Relaxed structures: Fm-3m Pt(110) on Pm-3m Ca3PN(110)

3 cells of Pt(110) on 1 of Ca3PN(110), with [1-1-2] along [001]; the film is strained by −2.5% and −2.5% in the plane and +4.7% along its normal. The learned potential PET-MAD placed the film on the substrate, for up to three pairs of terminations. DFT then relaxed up to 6 Å on each side of the interface, with the rest of the substrate held and the rest of the film rigid, and the same atoms of each slab alone.

The interface (Ca21N7P7Pt27), relaxed in r2SCAN+rVV10:
62
Lattice="4.6974 0 0 0 6.6432 0 0 0 48" pbc="T T F"
Ca 2.343 5.434 6.523
Ca 4.695 3.083 7.558
N 2.345 3.471 7.584
P 4.69 6.525 7.87
Ca 2.348 1.42 9.046
Ca 2.348 4.696 9.55
N 2.346 6.624 10.94
Ca 0 0.044 10.95
P 4.691 3.273 11.013
Ca 2.349 1.661 12.594
Ca 2.349 4.982 12.594
P 0 0 14.255
Ca 0 3.322 14.255
N 2.349 3.322 14.255
Ca 2.349 1.661 15.916
Ca 2.349 4.982 15.916
Ca 0 0 17.576
N 2.349 0 17.576
P 0 3.322 17.576
Ca 2.349 1.661 19.237
Ca 2.349 4.982 19.237
P 0 0 20.898
Ca 0 3.322 20.898
N 2.349 3.322 20.898
Ca 2.349 1.661 22.559
Ca 2.349 4.982 22.559
P 4.691 3.28 24.107
Ca 4.694 0.055 24.165
N 2.344 6.593 24.236
Ca 2.347 4.649 25.641
Ca 2.342 1.36 26.178
P 4.689 6.343 27.087
N 2.349 3.34 27.586
Ca 0.009 3.36 27.79
Ca 2.294 5.564 28.717
Pt 0.135 0.75 29.164
Pt 2.381 2.298 29.386
Pt 4.459 4.915 30.328
Pt 3.233 0.471 31.229
Pt 0.355 2.48 31.218
Pt 2.046 4.692 31.495
Pt 1.097 0.311 32.781
Pt 2.745 2.494 32.822
Pt 4.331 4.696 32.971
Pt 3.494 0.287 34.266
Pt 0.411 2.442 34.281
Pt 1.963 4.698 34.331
Pt 1.169 0.251 35.759
Pt 2.734 2.466 35.759
Pt 4.3 4.68 35.759
Pt 3.517 0.251 37.202
Pt 0.385 2.466 37.202
Pt 1.951 4.68 37.202
Pt 1.168 0.251 38.67
Pt 2.733 2.465 38.67
Pt 4.299 4.68 38.67
Pt 3.518 0.248 40.183
Pt 0.387 2.462 40.183
Pt 1.953 4.677 40.183
Pt 1.171 0.249 41.478
Pt 2.737 2.463 41.478
Pt 4.303 4.677 41.478

The strained slab of Fm-3m Pt(110) alone (Pt27), relaxed in r2SCAN+rVV10:
27
Lattice="4.6974 0 0 0 6.6432 0 0 0 25.6" pbc="T T F"
Pt 1.128 0.21 7.136
Pt 2.694 2.425 7.136
Pt 4.26 4.639 7.136
Pt 3.477 0.21 8.418
Pt 0.345 2.425 8.418
Pt 1.911 4.639 8.418
Pt 1.128 0.21 9.934
Pt 2.694 2.425 9.934
Pt 4.26 4.639 9.934
Pt 3.477 0.21 11.351
Pt 0.345 2.425 11.351
Pt 1.911 4.639 11.351
Pt 1.128 0.211 12.803
Pt 2.694 2.425 12.803
Pt 4.259 4.64 12.803
Pt 3.476 0.211 14.246
Pt 0.344 2.425 14.246
Pt 1.91 4.639 14.246
Pt 1.127 0.21 15.714
Pt 2.693 2.425 15.714
Pt 4.258 4.639 15.714
Pt 3.478 0.208 17.227
Pt 0.346 2.422 17.227
Pt 1.912 4.636 17.227
Pt 1.13 0.208 18.522
Pt 2.696 2.423 18.522
Pt 4.262 4.637 18.522
